Relaxed structures from a DFT study of an O vacancy near the interface of Al2O3 on 4H-SiC(0001)

They can include metastable forms and reference structures, such as a clean host or a free molecule. Learned potentials proposed many of the starting structures, and made any amorphous part.

A periodic cell (Al50C75H4O80Si75), relaxed in HSE06:
284
Lattice="11.0974 0 0 -0.4268 11.0892 0 0.2194 0.2714 24.2736" pbc="T T T"
C 8.167 0.785 0.127
C 10.317 3.069 0.22
C 7.306 3.736 0.217
C 4.272 4.428 0.183
C 6.476 6.646 0.229
C 0.427 8.197 0.207
C 5.576 9.617 0.186
C 0.047 0.079 0.291
C 5.165 1.507 0.324
C 3.42 7.507 0.278
C 8.669 8.902 0.254
C 2.579 10.469 0.275
C 2.205 2.325 0.375
C 1.28 5.223 0.362
C 9.45 5.968 0.429
Si 6.475 0.255 0.81
Si 8.598 2.51 0.795
Si 5.599 3.26 0.849
Si 4.729 6.182 0.771
Si 6.885 8.391 0.797
Si 0.45 1.829 0.886
Si 7.722 5.439 0.908
Si 1.693 7.003 0.865
Si 3.911 9.2 0.907
Si 0.865 9.888 0.887
Si 8.991 10.67 0.86
Si 3.481 1.062 0.989
Si 2.625 4.044 1.004
Si 9.904 7.689 0.99
Si 10.696 4.728 1.05
C 6.461 0.288 2.729
C 8.592 2.513 2.727
C 4.727 6.217 2.709
C 6.898 8.43 2.717
C 3.464 1.049 2.832
C 0.482 1.794 2.781
C 5.595 3.261 2.754
C 2.609 4.017 2.85
C 7.724 5.462 2.792
C 1.741 6.958 2.773
C 9.873 7.697 2.845
C 3.882 9.197 2.78
C 0.906 9.916 2.778
C 9.014 10.658 2.758
C 10.71 4.732 2.883
Si 1.747 0.549 3.42
Si 9.861 1.294 3.396
Si 6.884 2.02 3.367
Si 3.905 2.781 3.437
Si 8.989 4.226 3.433
Si 6.01 4.988 3.39
Si 3.038 5.751 3.416
Si 8.152 7.196 3.409
Si 5.177 7.94 3.36
Si 2.178 8.682 3.411
Si 10.291 9.432 3.419
Si 7.308 10.153 3.38
Si 4.336 10.902 3.416
Si 0.902 3.502 3.462
Si 0.052 6.469 3.46
C 1.753 0.549 5.308
C 9.863 1.296 5.296
C 6.876 2.024 5.276
C 3.896 2.772 5.319
C 0.906 3.503 5.337
C 9 4.239 5.319
C 6.013 4.991 5.288
C 3.038 5.736 5.309
C 0.051 6.466 5.336
C 8.151 7.204 5.3
C 5.171 7.942 5.271
C 2.182 8.68 5.304
C 10.292 9.433 5.306
C 7.303 10.156 5.28
C 4.321 10.901 5.302
Si 6.454 0.299 5.915
Si 3.464 1.042 5.927
Si 0.474 1.777 5.938
Si 8.573 2.516 5.928
Si 5.607 3.265 5.921
Si 2.615 4.007 5.939
Si 10.714 4.736 5.945
Si 7.722 5.48 5.924
Si 4.745 6.225 5.925
Si 1.758 6.959 5.945
Si 9.86 7.705 5.928
Si 6.872 8.436 5.918
Si 3.893 9.173 5.922
Si 0.903 9.912 5.932
Si 9.006 10.659 5.92
C 6.444 0.297 7.801
C 3.462 1.044 7.809
C 0.478 1.776 7.821
C 8.568 2.519 7.817
C 5.61 3.269 7.808
C 2.615 4.003 7.824
C 10.715 4.735 7.827
C 7.732 5.487 7.806
C 4.746 6.224 7.815
C 1.757 6.949 7.827
C 9.861 7.708 7.804
C 6.868 8.437 7.806
C 3.887 9.175 7.817
C 0.907 9.904 7.815
C 9.003 10.661 7.805
Si 8.137 0.791 8.443
Si 5.174 1.541 8.427
Si 2.191 2.276 8.448
Si 10.28 3.002 8.436
Si 4.327 4.496 8.442
Si 9.437 5.988 8.443
Si 0.472 8.177 8.449
Si 8.574 8.934 8.438
Si 10.72 11.132 8.435
Si 7.309 3.779 8.459
Si 1.329 5.224 8.46
Si 6.457 6.711 8.454
Si 3.463 7.45 8.454
Si 5.593 9.663 8.459
Si 2.608 10.413 8.452
C 8.113 0.787 10.341
C 5.173 1.554 10.299
C 10.266 2.987 10.314
C 4.328 4.489 10.338
C 9.454 6.005 10.314
C 6.463 6.706 10.339
C 3.452 7.444 10.349
C 0.48 8.164 10.341
C 8.569 8.943 10.315
C 10.724 11.118 10.317
C 2.196 2.282 10.357
C 7.317 3.803 10.375
C 1.327 5.206 10.364
C 5.58 9.656 10.363
C 2.605 10.426 10.357
Si 0.471 1.764 10.898
Si 8.549 2.51 10.901
Si 5.618 3.266 10.932
Si 2.625 4.005 10.948
Si 10.686 4.727 10.935
Si 4.761 6.222 10.943
Si 0.902 9.882 10.949
Si 8.995 10.662 10.909
Si 6.397 0.295 10.98
Si 3.486 1.067 10.96
Si 7.784 5.549 11.035
Si 1.75 6.922 10.965
Si 9.854 7.727 10.955
Si 6.871 8.425 10.992
Si 3.871 9.166 10.955
H 0.498 1.72 12.373
H 4.731 6.197 12.434
O 10.577 4.656 12.517
O 9.075 10.748 12.543
O 6.167 0.344 12.607
O 3.63 1.156 12.638
O 8.428 2.471 12.566
O 5.603 3.184 12.609
O 2.782 4.019 12.63
O 1.832 6.876 12.628
O 9.748 7.907 12.608
O 6.911 8.293 12.589
O 3.741 9.252 12.606
O 0.877 9.679 12.592
O 8.003 5.718 12.663
Al 8.121 7.45 13.545
Al 4.251 10.816 13.483
Al 4.002 2.88 13.565
Al 9.359 4.085 13.639
Al 2.012 8.491 13.667
Al 10.181 9.442 13.683
Al 9.557 1.035 13.767
Al 6.904 2.382 13.766
Al 2.549 5.414 13.931
O 10.322 2.61 14.135
O 10.489 11.125 14.408
O 7.941 1.042 14.611
O 7.742 3.792 14.6
O 8.709 8.924 14.607
O 2.713 10.148 14.591
O 5.119 1.94 14.666
O 2.876 7.074 14.722
O 3.905 4.356 14.752
O 0.481 8.774 14.776
O 2.034 1.69 14.887
Al 1.099 11.058 14.882
O 1.262 4.548 14.956
O 9.791 5.222 15.033
Al 0.699 2.801 15.055
O 5.165 10.4 15.101
O 7.653 6.84 15.232
Al 8.036 5.174 15.683
Al 6.634 11.192 15.774
Al 0.153 5.494 15.977
Al 3.827 9.625 16.052
Al 8.157 8.414 16.214
Al 4.675 1.494 16.314
Al 4.396 4.345 16.442
Al 2.845 7.168 16.479
O 10.958 2.397 16.633
O 0.979 6.896 16.626
Al 0.383 8.63 16.604
O 0.592 10.696 16.627
O 6.137 4.311 16.814
O 4.519 8.001 16.832
O 2.312 8.895 16.837
O 6.361 1.391 16.908
O 7.36 10.037 16.888
O 3.476 11.135 17.006
O 9.71 8.478 17.147
O 8.872 5.076 17.304
O 3.232 5.519 17.257
Al 0.246 0.966 17.583
O 0.328 4.717 17.635
Al 6.843 2.934 17.727
O 7.29 7.465 17.705
Al 10.036 3.568 17.75
Al 1.933 10.458 17.852
O 8.533 2.633 18.1
Al 5.627 7.786 18.203
O 1.868 1.126 18.378
Al 1.863 5.182 18.409
Al 8.632 6.489 18.355
Al 3.328 2.153 18.471
O 9.675 11.221 18.549
O 0.586 9.07 18.621
Al 7.125 10.314 18.677
O 5.546 9.487 18.887
Al 9.902 9.084 18.973
O 10.656 2.598 19.217
O 2.395 3.566 19.157
O 2.707 9.996 19.341
Al 9.156 1.452 19.402
O 6.17 3.461 19.392
O 9.816 7.246 19.413
O 7.385 0.81 19.542
O 4.612 1.2 19.473
O 5.364 6.465 19.519
O 8.194 9.31 19.611
O 1.694 6.437 19.681
Al 4.313 10.481 19.672
O 8.134 5.517 19.758
Al 1.784 8.429 19.837
Al 6.478 5.123 19.952
Al 1.048 2.816 20.085
Al 5.902 2.059 20.477
O 3.375 8.126 20.617
Al 9.432 6.294 20.918
O 10.207 9.698 20.966
O 1.519 1.359 21.051
Al 4.428 6.892 21.063
O 9.617 1.16 21.205
O 0.703 4.159 21.179
Al 1.508 5.805 21.421
Al 8.516 9.188 21.41
O 4.509 10.326 21.439
Al 11.153 0.263 21.5
O 1.369 9.094 21.523
O 4.416 2.553 21.621
O 3.426 5.469 21.607
O 11.026 6.84 21.728
O 8.282 7.398 21.709
O 7.202 2.335 21.8
O 6.458 5.15 21.787
O 5.728 7.875 21.86
O 9.258 4.687 22.007
Al 3.027 9.328 22.046
O 7.265 10.358 21.971
Al 2.982 1.438 22.135
Al 8.257 0.94 22.384
Al 7.665 3.957 22.523
Al -0.011 8.526 22.527
Al 5.748 9.594 22.493
Al 3.933 4.063 22.628
Al 6.888 6.786 22.575
Al 10.852 4.196 22.725
O 2.759 10.959 23.05
O 3.532 8.056 23.141
O 9.354 9.138 23.13
O 0.379 0.34 23.153
O 2.605 2.809 23.194
O 1.228 5.254 23.22
H 5.359 1.774 23.504
H 9.721 6.282 23.614

A periodic cell (Al100C150H8O161Si150, charge +2), relaxed in HSE06:
569
Lattice="10.6706 11.0892 0 -11.5242 11.0892 0 0.2194 0.2714 24.2736" pbc="T T T"
C -3.347 11.903 0.117
C 7.752 11.897 0.134
C -0.76 3.119 0.231
C -3.767 3.772 0.205
C 4.301 4.478 0.193
C -4.61 6.702 0.221
C 0.455 8.225 0.195
C -2.39 8.976 0.241
C -5.513 9.667 0.234
C 5.582 9.662 0.238
C -1.177 14.229 0.223
C -4.196 14.863 0.193
C 3.89 15.585 0.215
C -5.042 17.784 0.21
C 0.022 19.334 0.177
C 0.043 0.145 0.294
C -8.489 10.538 0.34
C 2.615 10.54 0.347
C -0.349 11.268 0.251
C -6.338 12.645 0.342
C -2.848 20.037 0.264
C 2.23 2.377 0.381
C 1.3 5.277 0.365
C -1.631 6.017 0.419
C -7.634 7.595 0.353
C 3.456 7.587 0.359
C 4.762 12.647 0.353
C 1.825 13.489 0.396
C 0.881 16.388 0.374
C -2.052 17.106 0.417
Si -2.478 2.539 0.792
Si -6.338 6.243 0.808
Si 4.754 6.23 0.791
Si 6.895 8.438 0.808
Si -4.192 8.452 0.791
Si -5.032 11.386 0.829
Si 6.068 11.381 0.834
Si -2.901 13.641 0.777
Si 0.471 1.876 0.896
Si -3.361 5.481 0.898
Si 1.721 7.046 0.882
Si -10.224 9.95 0.872
Si 0.879 9.957 0.86
Si -2.072 10.74 0.852
Si 9.005 10.712 0.885
Si 0.059 12.992 0.888
Si -5.897 14.395 0.857
Si 5.205 14.399 0.875
Si -3.786 16.572 0.887
Si 1.29 18.16 0.875
Si 2.648 4.093 1.001
Si -1.175 7.736 0.985
Si -7.162 9.276 0.99
Si 3.936 9.267 0.991
Si -8.02 12.214 1.024
Si 3.082 12.219 1.041
Si 2.231 15.205 1.014
Si -1.6 18.827 0.981
Si -0.382 4.774 1.056
Si -0.8 15.877 1.065
C -2.488 2.549 2.727
C -6.347 6.267 2.733
C 4.747 6.26 2.721
C -4.173 8.471 2.716
C 6.913 8.465 2.728
C -2.057 10.705 2.749
C -5.042 11.422 2.743
C -2.91 13.642 2.715
C 0.502 1.84 2.788
C 2.627 4.064 2.848
C -3.356 5.502 2.786
C 1.763 7.006 2.78
C -1.207 7.741 2.836
C -7.193 9.256 2.841
C 3.902 9.255 2.842
C -10.18 9.962 2.771
C 0.918 9.966 2.761
C 9.025 10.694 2.776
C 6.051 11.42 2.752
C 0.083 12.939 2.783
C -5.905 14.394 2.759
C 5.192 14.395 2.774
C -3.781 16.592 2.777
C 1.34 18.103 2.781
C -1.63 18.828 2.837
C -0.37 4.776 2.884
C -8.039 12.192 2.858
C 3.061 12.195 2.871
C 2.205 15.163 2.862
C -0.792 15.87 2.891
Si -1.219 1.332 3.399
Si -2.092 4.262 3.429
Si -5.066 5.031 3.404
Si 3.057 5.793 3.421
Si -2.927 7.233 3.407
Si -5.896 7.988 3.381
Si 5.196 7.981 3.381
Si -8.904 8.735 3.427
Si 2.192 8.732 3.42
Si -0.787 9.477 3.414
Si -3.765 10.196 3.378
Si 7.321 10.189 3.393
Si -6.738 10.958 3.444
Si -9.76 11.682 3.424
Si 1.338 11.686 3.426
Si -1.639 12.43 3.39
Si 6.479 13.147 3.381
Si -4.616 13.151 3.369
Si -7.599 13.92 3.444
Si -2.517 15.355 3.424
Si -5.492 16.118 3.391
Si 2.632 16.892 3.432
Si -3.353 18.321 3.405
Si -1.217 20.561 3.422
Si 0.922 3.545 3.462
Si 0.071 6.511 3.457
Si 4.358 10.955 3.452
Si 3.498 13.925 3.459
Si 0.5 14.641 3.47
Si -0.353 17.606 3.463
C -1.221 1.326 5.3
C 0.922 3.535 5.334
C -2.083 4.267 5.316
C -5.067 5.021 5.302
C 3.052 5.77 5.31
C 0.066 6.499 5.329
C -2.929 7.232 5.3
C -5.907 7.972 5.286
C 5.185 7.972 5.285
C -8.903 8.715 5.316
C 2.191 8.716 5.31
C -0.788 9.464 5.302
C -3.774 10.186 5.278
C 7.315 10.185 5.292
C -6.758 10.939 5.321
C 4.337 10.939 5.329
C -9.756 11.668 5.309
C 1.342 11.67 5.314
C -1.643 12.417 5.292
C -4.629 13.146 5.276
C 6.464 13.145 5.29
C -7.611 13.898 5.323
C 3.485 13.899 5.339
C 0.498 14.627 5.345
C -2.508 15.358 5.312
C -5.492 16.111 5.287
C 2.627 16.861 5.324
C -0.359 17.588 5.338
C -3.355 18.321 5.298
C -1.217 20.551 5.308
Si 0.489 1.806 5.93
Si -2.509 2.546 5.93
Si 2.631 4.038 5.935
Si -0.368 4.767 5.933
Si -3.358 5.507 5.926
Si -6.337 6.254 5.937
Si 4.761 6.252 5.923
Si 1.77 6.991 5.94
Si -1.221 7.734 5.922
Si -4.207 8.466 5.919
Si 6.888 8.462 5.919
Si -7.189 9.206 5.926
Si 3.904 9.205 5.927
Si -10.182 9.943 5.934
Si 0.917 9.945 5.936
Si -2.074 10.69 5.914
Si 9.02 10.686 5.918
Si -5.05 11.42 5.915
Si 6.042 11.42 5.928
Si -8.046 12.166 5.927
Si 3.051 12.166 5.939
Si 0.062 12.898 5.938
Si -2.934 13.636 5.923
Si -5.899 14.385 5.919
Si 5.196 14.385 5.935
Si -0.797 15.857 5.941
Si -3.785 16.597 5.921
Si -1.65 18.822 5.927
Si 2.204 15.131 5.954
Si 1.344 18.082 5.952
C 0.491 1.795 7.812
C 2.628 4.022 7.818
C -0.369 4.759 7.812
C -3.353 5.502 7.812
C 4.757 6.24 7.809
C 1.765 6.973 7.821
C -1.223 7.727 7.799
C -4.218 8.456 7.805
C 6.88 8.454 7.804
C -7.199 9.194 7.819
C 3.894 9.196 7.823
C 0.92 9.929 7.821
C -2.08 10.68 7.801
C 9.015 10.678 7.805
C -5.066 11.405 7.799
C 6.026 11.407 7.814
C -8.051 12.154 7.808
C 3.048 12.156 7.825
C 0.064 12.885 7.823
C -2.942 13.627 7.812
C 8.153 13.628 7.825
C -5.901 14.377 7.806
C 5.193 14.376 7.829
C 2.201 15.11 7.845
C -0.801 15.844 7.823
C -3.78 16.593 7.804
C 4.33 17.327 7.831
C 1.339 18.059 7.834
C -1.654 18.814 7.805
C 0.489 21.015 7.816
Si -0.796 3.025 8.412
Si 1.342 5.243 8.441
Si -1.646 6.005 8.432
Si 3.472 7.463 8.439
Si 0.481 8.201 8.444
Si 8.583 8.948 8.433
Si -2.513 8.95 8.427
Si 5.605 9.676 8.45
Si -8.48 10.432 8.445
Si -0.367 11.152 8.434
Si -3.375 11.897 8.432
Si 7.722 11.891 8.435
Si -6.338 12.647 8.417
Si 4.756 12.647 8.443
Si -9.323 13.384 8.436
Si -1.234 14.109 8.43
Si -7.185 15.601 8.434
Si -2.079 17.093 8.442
Si -5.058 17.815 8.446
Si 0.05 19.288 8.446
Si -0.793 22.241 8.428
Si -4.629 6.729 8.452
Si -5.492 9.683 8.454
Si 2.618 10.437 8.46
Si 1.772 13.378 8.454
Si -4.202 14.883 8.453
Si 6.889 14.884 8.463
Si 3.913 15.599 8.466
Si 0.903 16.33 8.456
Si 3.046 18.559 8.454
C -0.804 3.007 10.286
C 1.339 5.215 10.34
C -1.631 6.008 10.306
C -4.625 6.709 10.332
C 3.455 7.444 10.329
C 0.484 8.182 10.339
C -2.525 8.944 10.302
C 8.571 8.947 10.312
C -8.487 10.435 10.347
C -0.369 11.126 10.32
C -3.403 11.879 10.328
C 7.693 11.876 10.336
C -6.345 12.649 10.289
C 4.753 12.646 10.333
C -9.323 13.379 10.346
C -1.251 14.082 10.308
C -7.188 15.584 10.33
C -2.068 17.098 10.316
C -5.06 17.802 10.326
C 3.03 18.545 10.35
C 0.052 19.267 10.34
C -0.795 22.22 10.313
C -5.509 9.668 10.363
C 5.587 9.656 10.351
C 2.616 10.443 10.379
C 1.772 13.366 10.367
C -4.197 14.892 10.373
C 6.896 14.887 10.405
C 3.911 15.574 10.388
C 0.892 16.299 10.358
Si 8.168 13.598 10.832
Si 0.48 1.775 10.883
Si 2.633 4.01 10.925
Si -0.387 4.741 10.914
Si 4.765 6.227 10.932
Si 1.751 6.929 10.934
Si -1.241 7.732 10.938
Si -7.219 9.182 10.95
Si 3.879 9.155 10.92
Si -2.101 10.658 10.885
Si 9.004 10.66 10.893
Si -8.035 12.161 10.938
Si 0.04 12.858 10.903
Si -2.963 13.595 10.889
Si -5.898 14.36 10.915
Si 2.179 15.089 10.933
Si -0.848 15.815 10.943
Si 1.32 18.018 10.929
Si 0.483 20.984 10.943
Si -3.301 5.554 11.019
Si -4.223 8.43 10.981
Si 6.872 8.424 10.985
Si 0.907 9.896 10.96
Si -5.117 11.397 10.97
Si 5.976 11.369 10.979
Si 3.064 12.173 10.995
Si 5.202 14.34 10.969
Si -3.746 16.64 11.022
Si 4.343 17.331 10.952
Si -1.671 18.819 10.95
H 0.473 1.739 12.363
H 4.727 6.207 12.422
H 0.059 12.809 12.38
H 4.326 17.337 12.435
O -0.454 4.666 12.505
O -2.043 10.701 12.524
O 9.075 10.737 12.534
O 8.142 13.528 12.507
O -0.982 15.704 12.525
O 2.779 3.994 12.608
O 1.802 6.869 12.59
O -1.374 7.884 12.592
O -4.203 8.279 12.578
O 6.888 8.295 12.586
O 3.753 9.204 12.577
O -7.34 9.285 12.598
O 0.895 9.707 12.611
O 5.72 11.372 12.615
O -5.339 11.476 12.611
O -7.905 12.244 12.619
O -3.071 13.504 12.557
O -5.915 14.255 12.591
O 2.262 15.068 12.611
O -3.566 16.814 12.645
O 1.377 17.95 12.595
O -1.799 18.987 12.605
O 0.46 20.789 12.589
O -3.084 5.698 12.65
O 3.235 12.276 12.718
O 5.217 14.162 12.73
Al 4.17 10.759 13.38
Al -3.027 7.39 13.529
Al -6.861 10.85 13.474
Al -7.494 13.941 13.526
Al -3.444 18.484 13.524
Al 1.968 8.401 13.635
Al 6.732 13.538 13.599
Al 3.53 14.138 13.596
Al 1.551 19.589 13.649
Al -1.631 4.131 13.654
Al -1.036 9.39 13.659
Al 9.187 12.129 13.725
Al -4.644 13.368 13.715
Al -2.171 15.071 13.654
Al -1.423 20.508 13.674
Al -2.002 12.068 13.759
Al 2.051 16.588 13.821
Al 2.541 5.311 13.927
O -0.76 2.612 14.187
O -1.215 13.615 14.179
O 10.436 11.087 14.44
O 3.617 15.846 14.409
O -3.292 3.786 14.54
O -0.748 11.006 14.47
O -2.457 8.831 14.606
O 2.709 9.991 14.594
O -8.409 10.086 14.6
O -3.602 12.058 14.597
O 7.513 12.168 14.562
O -6.428 12.944 14.626
O -3.812 14.792 14.559
O -2.892 19.985 14.596
O 3.911 4.289 14.72
O 2.829 6.97 14.692
O 0.434 8.733 14.727
O 2.364 18.217 14.678
O -0.007 19.845 14.732
Al 0.972 10.827 14.85
Al -10.045 10.937 14.883
O 1.46 12.519 14.948
O -9.514 12.638 14.927
O 0.873 15.513 14.942
O 1.258 4.437 14.968
O -1.327 5.249 15.044
O -1.77 16.198 15.043
Al 0.722 2.685 15.115
O -6.002 10.433 15.148
O 4.982 10.813 15.14
Al 0.254 13.741 15.11
O -3.523 6.761 15.209
O -3.872 17.848 15.218
O 3.905 13.666 15.388
Al -3.101 5.123 15.685
Al -3.557 16.151 15.684
Al -4.446 11.123 15.772
Al 6.685 11.265 15.779
Al -0.296 16.442 15.937
Al 0.137 5.385 15.968
Al -7.329 9.511 16.037
Al 4.086 15.456 16.028
Al 3.704 9.511 16.069
Al -3.01 8.305 16.206
Al 4.237 12.166 16.192
Al -6.821 12.325 16.238
Al -3.405 19.416 16.188
Al 2.782 7.034 16.439
Al -7.113 15.328 16.403
Al 2.365 18.138 16.421
Al 0.275 8.502 16.536
Al -0.116 19.613 16.538
O 0.915 6.8 16.573
O -10.535 10.535 16.625
O 0.512 10.457 16.628
O 0.492 17.873 16.553
O -0.123 2.247 16.689
O 4.498 7.968 16.735
O -0.583 13.328 16.718
O 5.731 15.376 16.709
O -6.63 7.898 16.782
O 2.235 8.728 16.825
O 7.262 10.014 16.848
O -5.351 15.356 16.759
O 1.814 19.842 16.803
O -3.791 9.922 16.868
O -5.159 12.386 16.906
O 5.849 12.511 16.864
O -1.458 8.356 17.135
O -7.643 10.973 17.083
O 3.397 10.958 17.127
O -7.544 13.714 17.131
O 2.823 16.402 17.052
O -1.867 19.513 17.123
O 3.218 5.413 17.207
O -2.296 4.916 17.311
O -2.699 16.043 17.318
Al -0.262 11.811 17.54
Al 0.234 0.773 17.58
O 0.299 4.59 17.596
O -0.113 15.663 17.584
O -3.883 7.322 17.669
Al -4.694 13.961 17.704
Al 6.425 14.035 17.692
O -4.292 18.482 17.66
Al -1.073 3.424 17.772
Al -1.518 14.536 17.791
Al -9.199 10.23 17.879
Al 1.829 10.178 17.906
Al 5.578 7.722 18.138
O -3.023 13.608 18.134
O 8.081 13.578 18.08
Al -5.525 7.719 18.155
Al 1.489 16.051 18.247
Al 1.868 4.969 18.34
Al -2.58 6.327 18.349
Al -2.981 17.465 18.331
O -1.562 11.118 18.512
O 9.607 11.115 18.52
O 1.302 11.826 18.482
O -9.692 11.934 18.453
Al -4.029 10.26 18.646
Al -8.306 13.031 18.58
O 0.091 20.057 18.639
O 0.496 8.921 18.657
Al 7.06 10.257 18.658
O -5.599 9.404 18.848
O 5.498 9.395 18.854
Al -1.309 8.906 18.985
Al -1.704 20.086 18.99
O 1.879 14.464 19.069
O 2.312 3.397 19.156
O -0.507 2.558 19.303
O -8.303 9.504 19.265
O 2.76 9.507 19.297
Al 2.473 12.785 19.332
O 5.667 14.483 19.328
O -1.77 18.227 19.349
O -1.352 7.064 19.359
Al 8.732 12.425 19.445
O -0.968 13.678 19.387
O -5.428 14.488 19.354
O 1.373 17.375 19.449
O 1.733 6.275 19.531
O -5.92 6.452 19.5
O 5.179 6.469 19.491
O 6.867 11.839 19.538
O -6.998 12.147 19.534
Al -2.393 12.428 19.461
O -3.05 9.155 19.554
O 8.089 9.228 19.58
Al -6.846 10.352 19.644
O -4.22 11.822 19.574
O 4.103 12.108 19.576
Al 1.654 8.104 19.724
Al 4.249 10.303 19.669
Al 1.262 19.208 19.669
O -3.138 5.466 19.782
O -3.548 16.606 19.761
Al -4.794 5.067 19.97
Al -5.194 16.168 19.951
Al 0.972 2.792 20.193
Al 0.502 14.051 20.21
Al -5.602 13.065 20.448
Al 5.567 13.055 20.446
O -1.061 9.383 20.847
Al -1.724 6.236 20.91
O 1.559 12.714 20.899
Al -2.145 17.386 20.893
O -1.433 20.603 20.905
Al 4.242 6.888 21.05
Al 3.82 17.979 21.036
O -9.951 12.451 21.081
O 0.721 4.196 21.205
O 2.684 7.78 21.166
O -1.924 11.899 21.21
O 9.216 11.998 21.17
O 0.279 15.413 21.212
O 2.245 18.839 21.155
Al 1.593 5.84 21.42
Al -2.762 9.094 21.354
Al 8.393 9.166 21.401
O -6.783 10.067 21.381
O 4.305 10.07 21.401
Al 1.183 17.038 21.427
Al -0.617 22.202 21.535
O 3.454 5.371 21.581
O -0.009 6.89 21.593
O -7.042 13.611 21.627
O 3.043 16.469 21.584
O -0.431 18.056 21.58
Al -0.474 10.858 21.703
O 6.886 13.376 21.747
O 4.152 13.644 21.65
O -3.304 18.463 21.718
O 0.712 20.793 21.719
O -4.718 5.044 21.809
O -2.863 7.329 21.763
O -5.492 7.749 21.8
O 5.589 7.766 21.811
O 1.061 9.671 21.773
O -4.256 13.376 21.755
O -5.129 16.158 21.788
O -1.82 4.694 21.989
O -4.011 10.226 21.99
O 7.099 10.281 21.984
O -2.259 15.826 21.983
Al -8.306 9.425 22.19
Al 2.766 9.424 22.202
Al -8.507 12.581 22.159
Al 2.72 12.633 22.245
Al -3.315 11.9 22.387
Al 7.878 11.919 22.392
Al -3.405 3.906 22.505
Al -3.841 15.014 22.491
Al -4.719 17.823 22.547
Al -0.521 19.662 22.489
Al -4.306 6.708 22.569
Al -0.057 8.424 22.551
Al -5.58 9.448 22.585
Al 5.541 9.473 22.582
Al -7.483 15.137 22.642
Al -0.214 4.233 22.744
Al 3.672 15.186 22.655
Al -0.657 15.424 22.762
O -1.71 9.268 23.083
O -8.243 11.08 23.13
O 2.865 11.084 23.136
O -0.058 11.772 23.105
O -2.211 20.278 23.123
O 0.201 0.56 23.166
O 2.654 2.873 23.201
O 1.217 5.359 23.22
O 2.275 14.007 23.224
O 0.8 16.5 23.229
O -7.357 8.406 23.275
O 3.708 8.408 23.29
H -6.148 12.893 23.523
H 4.977 12.903 23.534
H -1.384 6.304 23.602
H -1.796 17.426 23.601
